Relaxed structures: Ca2Pt3Cu

One point defect at a time was put into Ca2Pt3Cu: Cu-on-Ca antisite; Pt-on-Cu antisite; Ca-on-Pt antisite. The perfect cell has 24 atoms. Its lattice was held, and the atoms relaxed.

A neutral Cu-on-Ca antisite in Ca2Pt3Cu (R-3m), 24-atom cell, relaxed in r2SCAN:
{"group": "R3m", "cell": {"a": 10.951, "c": 12.491}, "sites": [["Ca", "3a", 0, 0, 0.6056], ["Ca", "9b", 0, 0.5, 0.3755], ["Ca", "9b", 0.174, 0.348, 0.9637], ["Cu", "3a", 0, 0, 0.3522], ["Cu", "3a", 0, 0, 0.9997], ["Cu", "9b", 0.004, 0.502, 0.0023], ["Pt", "9b", 0.0824, 0.1648, 0.1699], ["Pt", "9b", 0.1646, 0.0823, 0.832], ["Pt", "18c", 0.0004, 0.2504, 0.5021]]}

A neutral Cu-on-Ca antisite in Ca2Pt3Cu (R-3m), 24-atom cell, relaxed in PBEsol:
{"group": "R3m", "cell": {"a": 10.861, "c": 12.453}, "sites": [["Ca", "3a", 0, 0, 0.6079], ["Ca", "9b", 0.1668, 0.3337, 0.7088], ["Ca", "9b", 0.1737, 0.3473, 0.9629], ["Cu", "3a", 0, 0, 0.0001], ["Cu", "3a", 0, 0, 0.3564], ["Cu", "9b", 0.0035, 0.5018, 0.0018], ["Pt", "9b", 0.0824, 0.1649, 0.1702], ["Pt", "9b", 0.165, 0.0825, 0.8323], ["Pt", "18c", 0.0003, 0.2493, 0.5012]]}

A neutral Pt-on-Cu antisite in Ca2Pt3Cu (R-3m), 24-atom cell, relaxed in r2SCAN:
{"group": "R-3m", "cell": {"a": 10.951, "c": 12.491}, "sites": [["Ca", "6c", 0, 0, 0.3755], ["Ca", "18h", 0.0019, 0.501, 0.6264], ["Cu", "9e", 0, 0.5, 0], ["Pt", "3a", 0, 0, 0], ["Pt", "18g", 0, 0.2494, 0.5], ["Pt", "18h", 0.0839, 0.1677, 0.1723]]}

A neutral Pt-on-Cu antisite in Ca2Pt3Cu (R-3m), 24-atom cell, relaxed in PBEsol:
{"group": "R-3m", "cell": {"a": 10.861, "c": 12.453}, "sites": [["Ca", "6c", 0, 0, 0.3757], ["Ca", "18h", 0.0018, 0.5009, 0.6261], ["Cu", "9e", 0, 0.5, 0], ["Pt", "3a", 0, 0, 0], ["Pt", "18g", 0, 0.2494, 0.5], ["Pt", "18h", 0.0838, 0.1677, 0.1719]]}

A neutral Ca-on-Pt antisite in Ca2Pt3Cu (R-3m), 24-atom cell, relaxed in r2SCAN:
{"group": "C2/m", "cell": {"a": 10.455, "b": 10.951, "c": 7.57, "beta": 93.84}, "sites": [["Ca", "2a", 0, 0, 0], ["Ca", "4i", 0.1186, 0.5, 0.3787], ["Ca", "4i", 0.1292, 0, 0.3938], ["Ca", "8j", 0.1291, 0.2623, 0.13], ["Cu", "4h", 0, 0.2521, 0.5], ["Cu", "4i", 0.2431, 0.5, 0.0077], ["Pt", "2b", 0, 0.5, 0], ["Pt", "4f", 0.25, 0.25, 0.5], ["Pt", "8j", 0.1225, 0.1272, 0.7483], ["Pt", "8j", 0.1284, 0.3751, 0.7517]]}

A neutral Ca-on-Pt antisite in Ca2Pt3Cu (R-3m), 24-atom cell, relaxed in PBEsol:
{"group": "C2/m", "cell": {"a": 10.404, "b": 10.861, "c": 7.52, "beta": 93.56}, "sites": [["Ca", "2a", 0, 0, 0], ["Ca", "4i", 0.1192, 0.5, 0.3791], ["Ca", "4i", 0.1292, 0, 0.3927], ["Ca", "8j", 0.1287, 0.2619, 0.1296], ["Cu", "4h", 0, 0.2519, 0.5], ["Cu", "4i", 0.2432, 0.5, 0.0081], ["Pt", "2b", 0, 0.5, 0], ["Pt", "4f", 0.25, 0.25, 0.5], ["Pt", "8j", 0.1236, 0.1267, 0.7476], ["Pt", "8j", 0.1281, 0.375, 0.7519]]}
